Relaxed structures from a DFT study of a Si dangling bond (backed by two C and one N) near the interface of nitrided SiO2 on 4H-SiC(11-20)

They can include metastable forms and reference structures, such as a clean host or a free molecule. Learned potentials proposed many of the starting structures, and made any amorphous part.

A reaction's end (C68H4N12O60Si107, charge +1, net moment 1 μB), relaxed in r2SCAN:
251
Lattice="10.6618 0 0 0 10.0772 0 0.2082 1.0451 27.3764" pbc="T T T"
Si 2.627 0.168 0.592
C 2.717 2.128 0.557
Si 0.942 2.878 0.63
Si 8.009 0.398 0.721
Si 9.943 5.384 0.679
Si 6.188 7.815 0.705
C 6.295 9.688 0.698
Si 6.262 2.851 0.777
Si 4.58 5.284 0.77
Si 0.927 7.84 0.767
N 0.997 9.603 0.849
N 7.847 2.148 0.909
N 0.868 4.641 0.851
N 6.205 4.604 0.895
N 4.615 7.035 0.905
N 10.002 7.134 0.899
C 0.034 2.125 2.131
C 8.927 4.665 2.124
C 7.196 7.17 2.15
C 3.61 9.657 2.125
Si 0.067 0.237 2.165
Si 5.368 0.262 2.193
C 5.34 2.144 2.242
Si 3.575 2.742 2.194
Si 8.905 2.775 2.172
C 3.575 4.639 2.216
Si 1.812 5.271 2.198
Si 7.157 5.283 2.192
C 1.866 7.151 2.218
Si 3.637 7.751 2.202
Si 8.971 7.797 2.176
C 8.954 9.698 2.155
Si 2.712 0.216 3.703
Si 8.061 0.245 3.727
C 2.687 2.115 3.724
Si 0.911 2.749 3.716
C 0.927 4.642 3.747
Si 9.814 5.28 3.722
C 9.822 7.181 3.749
Si 0.949 7.791 3.748
Si 6.29 7.796 3.725
C 0.931 9.684 3.739
C 6.278 9.688 3.725
C 8.056 2.148 3.751
Si 6.264 2.764 3.756
C 6.277 4.658 3.757
Si 4.487 5.272 3.754
C 4.509 7.172 3.764
Si 0.052 0.236 5.276
Si 5.386 0.236 5.263
C 0.043 2.13 5.277
C 5.374 2.131 5.286
Si 3.592 2.748 5.266
Si 8.932 2.759 5.285
C 3.597 4.637 5.288
C 8.932 4.648 5.276
Si 1.819 5.27 5.279
Si 7.157 5.28 5.284
C 1.833 7.167 5.287
C 7.167 7.174 5.274
Si 3.612 7.793 5.283
Si 8.941 7.797 5.279
C 3.606 9.682 5.262
C 8.937 9.686 5.276
C 2.709 2.129 6.818
C 8.04 2.133 6.834
Si 0.933 2.753 6.811
Si 6.263 2.758 6.814
C 0.935 4.641 6.826
C 6.268 4.646 6.827
Si 4.49 5.273 6.818
Si 9.824 5.276 6.812
C 4.497 7.169 6.827
C 9.829 7.17 6.821
Si 0.943 7.793 6.814
Si 6.272 7.795 6.805
C 0.939 9.682 6.826
C 6.27 9.683 6.809
Si 2.715 10.313 6.805
Si 8.046 10.315 6.809
C 7.165 7.17 8.346
Si 8.94 7.792 8.347
Si 5.38 10.315 8.338
C 5.375 2.132 8.351
C 10.704 2.128 8.363
Si 3.597 2.755 8.353
Si 8.931 2.754 8.366
C 3.602 4.643 8.362
C 8.933 4.641 8.365
Si 1.826 5.274 8.352
Si 7.159 5.277 8.353
C 1.833 7.169 8.354
Si 3.609 7.795 8.356
C 3.602 9.684 8.357
C 8.937 9.682 8.355
Si 10.712 10.312 8.362
C 2.698 2.129 9.906
C 8.039 2.131 9.931
Si 0.926 2.75 9.894
Si 6.258 2.759 9.877
C 0.935 4.638 9.902
C 6.272 4.645 9.9
Si 4.496 5.278 9.888
Si 9.824 5.271 9.894
C 4.505 7.173 9.902
C 9.836 7.161 9.887
Si 0.951 7.79 9.882
Si 6.281 7.793 9.875
C 0.939 9.68 9.922
C 6.272 9.682 9.876
Si 2.715 10.31 9.898
Si 8.048 10.309 9.886
C 5.351 2.135 11.394
Si 3.577 2.763 11.433
C 3.619 4.653 11.434
Si 1.838 5.272 11.42
Si 7.148 5.28 11.434
C 1.844 7.175 11.414
C 7.175 7.172 11.414
Si 3.627 7.793 11.44
Si 8.962 7.783 11.411
C 8.938 9.672 11.424
Si 5.383 10.306 11.397
C 10.701 2.124 11.459
Si 8.934 2.759 11.464
C 8.926 4.64 11.469
C 3.599 9.689 11.452
Si 10.713 10.299 11.467
Si 6.173 2.768 12.931
C 6.272 9.662 12.943
C 7.918 2.049 12.954
C 2.676 2.145 13.031
Si 0.927 2.742 12.979
C 0.941 4.632 12.986
C 6.272 4.649 13.023
Si 4.478 5.286 12.994
Si 9.866 5.296 12.954
C 4.547 7.162 13.012
C 9.887 7.176 12.963
Si 0.999 7.792 12.968
Si 6.308 7.776 12.966
Si 8.043 10.231 12.964
Si 2.708 10.336 13.001
C 0.945 9.684 13.079
H 8.024 2.215 14.074
N 5.218 2.137 14.246
N 2.015 7.117 14.237
N 3.495 4.626 14.315
N 7.326 7.127 14.277
N 8.997 9.599 14.332
N 10.641 2.023 14.361
Si 1.9 5.387 14.416
Si 8.928 7.834 14.432
Si 5.348 10.446 14.369
Si 3.639 2.873 14.474
Si 7.229 5.375 14.486
Si 3.595 7.824 14.478
C 3.649 9.688 14.481
C 9.046 4.742 14.604
Si 10.602 10.303 14.568
Si 9.346 2.959 14.935
H 3.142 10.04 15.391
O 6.371 10.137 15.57
O 0.935 5.197 15.747
O 6.474 4.91 15.829
O 9.667 7.205 15.766
O 4.188 7.315 15.898
O 3.136 2.521 15.995
Si 10.025 5.622 15.975
O 0.431 9.9 16.082
O 4.152 4.678 17.123
Si 5.731 5.051 17.249
Si 6.4 10.03 17.159
Si 3.333 3.316 17.421
O 9.554 5.122 17.43
Si 4.634 7.606 17.426
O 5.133 9.134 17.593
O 7.775 9.343 17.588
Si 0.529 9.978 17.729
O 6.421 1.435 17.751
O 5.837 6.574 17.76
O 0.374 1.46 18.099
O 1.893 3.575 18.074
O 6.4 4.006 18.271
O 1.958 9.456 18.269
O 3.414 7.351 18.448
O 4.22 2.494 18.505
O 10.077 9.146 18.569
Si 5.828 2.562 18.724
Si 0.937 2.662 19.014
Si 9.882 5.045 19.025
Si 8.522 9.282 19.018
O 0.448 6.056 19.338
Si 2.751 8.523 19.346
O 10.31 3.543 19.426
O 7.884 8.019 19.792
O 8.622 5.502 19.932
O 8.263 10.591 19.942
O 3.966 9.313 20.052
O 6.3 2.315 20.226
O 1.799 2.142 20.267
O 1.79 7.932 20.506
Si 0.666 6.811 20.765
Si 8.432 6.88 20.791
Si 7.209 1.201 20.977
O 9.901 7.43 21.235
Si 4.564 9.778 21.48
O 6.15 10.143 21.467
Si 2.341 1.825 21.748
O 3.742 1.041 21.824
O 1.039 5.73 21.913
O 7.463 6.643 22.047
O 8.063 1.966 22.119
O 1.171 0.956 22.464
O 4.295 8.583 22.532
O 2.63 3.164 22.615
O 9.696 4.112 22.64
O 7.013 4.225 22.929
Si 8.335 3.282 23.039
Si 0.184 5.157 23.174
Si 6.834 5.797 23.299
O 5.296 6.303 23.55
Si 4.933 7.88 23.839
O 10.167 6.363 23.976
O 6.385 8.533 24.051
Si 1.014 10.835 24.064
Si 2.313 3.387 24.189
O 1.211 4.55 24.252
O 10.125 10.715 24.428
O 1.902 9.58 24.52
O 8.587 2.792 24.568
O 7.678 5.982 24.677
O 1.64 2.054 24.809
O 8.879 8.261 25.047
O 7.552 10.527 25.011
O 3.605 3.731 25.079
Si 9.086 6.661 25.119
O 4.001 8.217 25.132
Si 8.89 1.333 25.189
Si 7.424 8.937 25.193
Si 2.843 9.167 25.766
Si 4.041 3.988 26.611
O 9.527 6.12 26.581
O 6.897 8.397 26.617
O 3.386 10.487 26.61
O 9.167 1.315 26.777
O 5.593 3.469 26.826
H 0.401 3.612 26.776
O 4.107 5.616 26.839
O 1.882 8.363 26.793
H 5.965 11.08 27.183

A reaction's end (C68H4N12O60Si107, charge +1, net moment 1 μB), relaxed in HSE06:
251
Lattice="10.6618 0 0 0 10.0772 0 0.2082 1.0451 27.3764" pbc="T T T"
Si 2.631 0.17 0.603
C 2.721 2.131 0.577
Si 0.949 2.883 0.646
Si 8.013 0.406 0.73
Si 9.95 5.389 0.683
Si 6.198 7.817 0.718
C 6.301 9.691 0.713
Si 6.261 2.854 0.794
Si 4.588 5.285 0.79
Si 0.938 7.843 0.778
N 7.844 2.151 0.931
N 0.871 4.642 0.869
N 6.208 4.604 0.916
N 4.63 7.034 0.927
N 10.016 7.135 0.917
N 1.006 9.604 0.869
C 0.037 2.128 2.144
C 8.933 4.669 2.132
C 3.617 9.659 2.137
Si 0.073 0.239 2.175
Si 5.374 0.264 2.204
Si 3.577 2.744 2.206
Si 8.907 2.778 2.182
C 3.579 4.641 2.232
Si 1.815 5.274 2.208
Si 7.163 5.286 2.204
C 1.877 7.154 2.23
C 7.207 7.172 2.162
Si 3.647 7.752 2.213
Si 8.982 7.799 2.184
C 8.961 9.701 2.164
C 5.341 2.146 2.258
Si 2.719 0.218 3.709
Si 8.069 0.25 3.731
C 2.689 2.117 3.735
Si 0.912 2.752 3.723
Si 9.818 5.285 3.724
Si 6.3 7.799 3.731
C 0.937 9.686 3.749
C 6.285 9.691 3.735
C 8.06 2.151 3.759
Si 6.266 2.768 3.765
C 0.932 4.644 3.756
C 6.283 4.661 3.767
Si 4.49 5.275 3.763
C 4.519 7.175 3.774
C 9.832 7.184 3.756
Si 0.958 7.794 3.754
Si 0.06 0.241 5.282
Si 5.394 0.241 5.27
C 0.047 2.133 5.28
C 5.378 2.135 5.293
Si 3.592 2.751 5.274
Si 8.931 2.763 5.29
C 3.604 4.641 5.295
C 8.939 4.652 5.277
Si 1.821 5.274 5.285
Si 7.159 5.286 5.29
C 1.842 7.17 5.291
C 7.176 7.177 5.279
Si 3.622 7.798 5.29
Si 8.952 7.802 5.285
C 3.612 9.686 5.268
C 8.943 9.69 5.28
C 2.714 2.133 6.823
C 8.046 2.138 6.83
Si 0.931 2.758 6.817
Si 6.262 2.763 6.823
C 0.942 4.645 6.826
C 6.275 4.65 6.828
Si 4.49 5.278 6.825
Si 9.824 5.282 6.815
C 4.505 7.172 6.831
C 9.837 7.174 6.822
Si 0.954 7.798 6.821
Si 6.284 7.802 6.812
C 0.945 9.685 6.829
C 6.276 9.688 6.813
Si 2.724 10.318 6.813
Si 8.056 10.322 6.817
C 7.173 7.175 8.345
Si 5.39 10.323 8.35
C 5.379 2.137 8.354
C 10.712 2.133 8.358
Si 3.596 2.76 8.366
Si 8.929 2.76 8.368
C 3.608 4.648 8.361
C 8.941 4.647 8.356
Si 1.824 5.279 8.36
Si 7.159 5.284 8.36
C 1.841 7.172 8.352
Si 3.619 7.801 8.366
Si 8.951 7.8 8.356
C 3.609 9.689 8.358
C 8.944 9.687 8.356
Si 10.723 10.318 8.373
C 2.711 2.135 9.91
C 8.042 2.136 9.906
Si 0.927 2.755 9.903
Si 6.261 2.765 9.89
C 0.94 4.643 9.892
C 6.275 4.652 9.893
Si 4.495 5.283 9.896
Si 9.82 5.276 9.899
C 4.513 7.178 9.901
C 9.843 7.17 9.883
Si 0.96 7.796 9.891
Si 6.291 7.803 9.884
C 0.948 9.684 9.92
C 6.279 9.69 9.876
Si 2.726 10.318 9.91
Si 8.059 10.321 9.9
C 5.381 2.149 11.414
C 10.703 2.129 11.433
C 8.925 4.641 11.439
C 3.621 4.658 11.427
Si 1.832 5.269 11.427
Si 7.15 5.287 11.436
C 1.855 7.174 11.405
C 7.183 7.182 11.405
Si 8.97 7.801 11.423
C 3.614 9.697 11.449
C 8.944 9.692 11.433
Si 5.402 10.326 11.414
Si 8.918 2.747 11.461
Si 3.589 2.766 11.457
Si 3.636 7.8 11.45
Si 10.721 10.31 11.479
C 9.896 7.171 12.942
C 6.299 9.694 12.943
C 2.666 2.146 13.029
C 8.02 2.128 13.03
Si 0.89 2.721 13.005
Si 6.251 2.772 12.973
C 0.931 4.625 12.963
C 6.268 4.662 13.006
Si 4.482 5.291 12.991
Si 9.845 5.285 12.953
C 4.559 7.173 13.005
Si 1.002 7.791 12.965
Si 6.325 7.799 12.968
Si 2.709 10.339 13.001
Si 8.075 10.301 13.008
C 0.954 9.679 13.07
N 5.221 2.141 14.236
N 2.022 7.105 14.216
N 10.572 2.004 14.306
N 3.489 4.626 14.292
N 7.334 7.138 14.252
N 9.018 9.578 14.331
Si 1.884 5.374 14.397
Si 8.942 7.817 14.423
Si 5.351 10.459 14.367
Si 8.995 2.77 14.527
Si 3.644 2.876 14.464
C 9.001 4.671 14.534
Si 7.245 5.383 14.457
Si 3.592 7.824 14.473
C 3.653 9.689 14.469
Si 10.602 10.332 14.566
H 3.147 10.043 15.377
O 6.348 10.119 15.575
O 0.918 5.162 15.706
O 9.65 7.113 15.724
H 8.415 2.27 15.79
O 6.46 4.942 15.792
Si 9.984 5.507 15.909
O 4.174 7.322 15.896
O 3.151 2.527 15.986
O 0.442 9.908 16.076
O 4.156 4.679 17.104
Si 5.735 5.052 17.217
Si 6.383 10.016 17.162
Si 3.337 3.324 17.409
O 9.546 5.073 17.397
Si 4.626 7.595 17.423
O 5.118 9.12 17.601
O 7.752 9.331 17.598
O 5.83 6.567 17.749
Si 0.531 9.974 17.718
O 6.4 1.415 17.759
O 0.411 1.444 18.12
O 1.904 3.575 18.073
O 6.408 3.999 18.227
O 1.943 9.415 18.268
O 4.224 2.511 18.497
O 3.416 7.328 18.451
O 10.062 9.16 18.553
Si 5.83 2.57 18.704
Si 0.944 2.667 19.01
Si 9.87 5.026 18.981
Si 8.516 9.287 19.014
O 0.433 6.033 19.321
Si 2.738 8.492 19.342
O 10.31 3.535 19.414
O 7.894 8.025 19.801
O 8.613 5.496 19.892
O 8.256 10.592 19.943
O 3.941 9.289 20.06
O 6.308 2.337 20.208
O 1.796 2.179 20.286
O 1.784 7.891 20.501
Si 0.658 6.773 20.747
Si 8.431 6.86 20.766
Si 7.198 1.213 20.959
O 9.899 7.387 21.234
O 6.133 10.16 21.445
Si 4.554 9.778 21.467
Si 2.345 1.838 21.75
O 3.73 1.033 21.816
O 1.031 5.7 21.905
O 7.462 6.619 22.026
O 8.042 1.971 22.117
O 1.175 0.978 22.479
O 4.308 8.597 22.541
O 2.664 3.159 22.634
O 9.674 4.116 22.661
O 6.997 4.223 22.949
Si 8.316 3.279 23.039
Si 0.179 5.149 23.17
Si 6.839 5.801 23.289
O 5.306 6.318 23.557
Si 4.939 7.891 23.841
O 10.191 6.36 23.992
O 6.391 8.537 24.072
Si 1.021 10.849 24.072
Si 2.321 3.388 24.194
O 1.206 4.533 24.245
O 1.897 9.589 24.537
O 10.136 10.729 24.451
O 8.568 2.781 24.567
O 7.693 5.991 24.664
O 1.657 2.057 24.824
O 7.562 10.518 25.041
O 3.598 3.747 25.104
Si 9.098 6.659 25.117
O 4.004 8.232 25.134
O 8.887 8.257 25.065
Si 8.891 1.336 25.196
Si 7.433 8.93 25.207
Si 2.846 9.175 25.769
Si 4.043 3.995 26.627
O 9.532 6.129 26.59
O 6.91 8.4 26.637
O 3.387 10.489 26.628
O 9.165 1.337 26.787
O 5.591 3.474 26.85
H 0.412 3.617 26.792
O 1.893 8.373 26.808
O 4.111 5.618 26.866
H 5.973 11.079 27.197

A reaction's end (C68H4N12O60Si107, charge +1, net moment 1 μB), relaxed in HSE06:
251
Lattice="10.6618 0 0 0 10.0772 0 0.2082 1.0451 27.3764" pbc="T T T"
Si 2.63 0.163 0.606
C 2.72 2.124 0.574
Si 0.948 2.876 0.647
Si 8.011 0.398 0.732
Si 9.95 5.382 0.69
Si 6.195 7.81 0.72
C 6.3 9.684 0.712
Si 6.261 2.846 0.794
Si 4.588 5.277 0.79
Si 0.936 7.837 0.78
N 7.845 2.144 0.926
N 0.871 4.636 0.866
N 6.208 4.596 0.913
N 4.627 7.027 0.923
N 10.014 7.128 0.915
N 1.004 9.597 0.865
C 0.037 2.12 2.141
C 8.932 4.661 2.132
C 3.617 9.65 2.134
Si 0.073 0.232 2.176
Si 5.373 0.256 2.204
Si 3.578 2.736 2.206
Si 8.908 2.77 2.181
C 3.578 4.633 2.229
Si 1.816 5.266 2.208
Si 7.162 5.277 2.204
C 1.876 7.146 2.227
C 7.206 7.163 2.159
Si 3.646 7.744 2.213
Si 8.98 7.791 2.186
C 8.961 9.693 2.161
C 5.341 2.138 2.255
Si 2.717 0.21 3.708
Si 8.067 0.241 3.731
C 2.689 2.109 3.731
Si 0.915 2.744 3.721
Si 9.82 5.276 3.726
Si 6.298 7.79 3.731
C 0.937 9.678 3.745
C 6.285 9.683 3.732
C 8.06 2.143 3.755
Si 6.269 2.759 3.763
C 0.931 4.636 3.754
C 6.282 4.653 3.765
Si 4.493 5.267 3.761
C 4.518 7.167 3.771
C 9.831 7.176 3.755
Si 0.956 7.786 3.753
Si 0.058 0.232 5.277
Si 5.392 0.232 5.265
C 0.046 2.125 5.276
C 5.377 2.126 5.289
Si 3.597 2.742 5.268
Si 8.937 2.754 5.284
C 3.601 4.632 5.291
C 8.937 4.643 5.277
Si 1.825 5.265 5.281
Si 7.163 5.276 5.287
C 1.842 7.162 5.288
C 7.176 7.169 5.276
Si 3.619 7.789 5.285
Si 8.948 7.792 5.281
C 3.613 9.678 5.263
C 8.944 9.681 5.276
C 2.713 2.125 6.817
C 8.044 2.129 6.825
Si 0.939 2.748 6.806
Si 6.268 2.754 6.813
C 0.939 4.637 6.823
C 6.272 4.642 6.826
Si 4.495 5.269 6.816
Si 9.83 5.273 6.81
C 4.504 7.165 6.826
C 9.837 7.165 6.82
Si 0.95 7.789 6.811
Si 6.279 7.792 6.802
C 0.946 9.677 6.823
C 6.276 9.68 6.808
Si 2.72 10.309 6.802
Si 8.052 10.312 6.806
C 5.378 2.13 8.348
Si 8.937 2.749 8.349
Si 3.603 2.751 8.349
Si 1.83 5.27 8.346
Si 7.163 5.276 8.348
C 1.84 7.164 8.347
C 7.171 7.167 8.34
Si 3.614 7.791 8.35
Si 8.946 7.788 8.341
C 3.61 9.681 8.35
C 8.945 9.677 8.349
Si 5.386 10.313 8.332
C 10.711 2.123 8.351
C 3.604 4.64 8.356
C 8.936 4.638 8.36
Si 10.72 10.307 8.355
C 2.711 2.126 9.901
C 8.041 2.125 9.894
Si 0.935 2.743 9.88
Si 6.264 2.757 9.87
C 0.935 4.632 9.892
C 6.273 4.645 9.891
Si 4.496 5.276 9.878
Si 9.827 5.268 9.887
C 4.51 7.171 9.893
C 9.841 7.159 9.882
Si 0.956 7.786 9.871
Si 6.284 7.795 9.863
C 0.948 9.674 9.911
C 6.279 9.683 9.867
Si 2.724 10.308 9.887
Si 8.056 10.306 9.874
C 5.381 2.147 11.405
C 10.705 2.117 11.426
Si 8.928 2.735 11.418
Si 3.592 2.757 11.433
C 3.614 4.65 11.421
Si 1.832 5.261 11.407
Si 7.143 5.284 11.419
C 1.848 7.164 11.398
C 7.178 7.177 11.399
Si 3.63 7.794 11.426
Si 8.963 7.782 11.403
C 3.612 9.69 11.437
C 8.946 9.675 11.421
Si 5.396 10.322 11.387
C 8.918 4.627 11.458
Si 10.723 10.293 11.454
Si 9.861 5.261 12.933
Si 1.004 7.773 12.949
Si 6.31 7.81 12.935
C 6.292 9.696 12.928
C 2.675 2.136 13.019
C 8.003 2.109 12.986
Si 0.913 2.709 12.97
Si 6.231 2.772 12.956
C 0.927 4.609 12.98
C 6.26 4.665 13.002
Si 4.471 5.29 12.968
C 9.883 7.141 12.96
C 4.555 7.171 12.994
Si 2.716 10.327 12.98
Si 8.069 10.272 12.965
C 0.958 9.659 13.058
N 5.225 2.143 14.237
N 2.025 7.103 14.209
N 10.602 1.971 14.291
N 3.493 4.622 14.286
N 7.314 7.171 14.251
N 9.017 9.587 14.313
Si 9.011 2.601 14.441
Si 1.903 5.377 14.388
Si 7.166 5.445 14.444
Si 8.928 7.837 14.409
Si 5.354 10.457 14.354
Si 3.644 2.87 14.453
Si 3.598 7.825 14.458
C 3.657 9.688 14.46
Si 10.625 10.287 14.549
C 8.958 4.722 14.633
H 3.149 10.044 15.365
H 8.638 4.06 15.497
O 6.362 10.126 15.56
O 0.937 5.203 15.717
O 9.659 7.195 15.738
O 6.448 4.966 15.799
O 4.175 7.322 15.885
O 3.145 2.531 15.977
Si 10.051 5.631 15.96
O 0.448 9.897 16.071
O 4.138 4.688 17.103
Si 6.382 10.03 17.148
Si 5.71 5.07 17.226
Si 3.33 3.322 17.402
O 9.565 5.14 17.408
Si 4.613 7.616 17.414
O 5.108 9.142 17.578
O 7.742 9.337 17.597
O 6.405 1.435 17.731
Si 0.526 9.98 17.716
O 5.812 6.584 17.755
O 0.391 1.454 18.102
O 1.895 3.571 18.062
O 6.401 4.011 18.215
O 1.939 9.442 18.279
O 3.398 7.351 18.434
O 4.223 2.513 18.486
O 10.055 9.162 18.541
Si 5.83 2.576 18.693
Si 0.934 2.668 19.004
Si 9.881 5.05 19.006
Si 8.51 9.295 19.013
O 0.45 6.045 19.34
Si 2.739 8.512 19.346
O 10.298 3.545 19.39
O 7.892 8.034 19.8
O 8.618 5.515 19.901
O 8.256 10.605 19.934
O 3.957 9.293 20.052
O 6.312 2.344 20.193
O 1.778 2.182 20.281
O 1.789 7.912 20.508
Si 0.665 6.795 20.768
Si 8.433 6.881 20.78
Si 7.201 1.226 20.957
O 9.902 7.413 21.232
O 6.135 10.176 21.441
Si 4.557 9.788 21.466
Si 2.335 1.841 21.749
O 3.726 1.045 21.793
O 1.031 5.72 21.919
O 7.465 6.635 22.033
O 8.048 1.989 22.104
O 1.173 0.971 22.473
O 4.309 8.608 22.536
O 2.651 3.163 22.629
O 9.682 4.122 22.658
O 7.003 4.236 22.939
Si 8.32 3.29 23.041
Si 0.181 5.157 23.184
Si 6.837 5.811 23.296
O 5.302 6.324 23.545
Si 4.935 7.897 23.841
O 10.181 6.365 23.995
O 6.388 8.539 24.066
Si 1.014 10.847 24.071
Si 2.322 3.39 24.198
O 1.212 4.542 24.25
O 10.127 10.734 24.437
O 1.891 9.589 24.533
O 8.566 2.785 24.563
O 7.688 5.995 24.668
O 1.648 2.059 24.814
O 7.556 10.523 25.026
O 3.602 3.739 25.1
Si 9.093 6.665 25.128
O 3.995 8.233 25.126
O 8.881 8.262 25.061
Si 8.885 1.337 25.196
Si 7.427 8.936 25.207
Si 2.838 9.175 25.772
Si 4.043 3.987 26.63
O 9.53 6.127 26.592
O 6.902 8.401 26.631
O 3.382 10.488 26.622
O 9.159 1.329 26.782
O 5.592 3.467 26.845
H 0.414 3.612 26.79
O 1.886 8.369 26.802
O 4.113 5.611 26.861
H 5.969 11.074 27.198
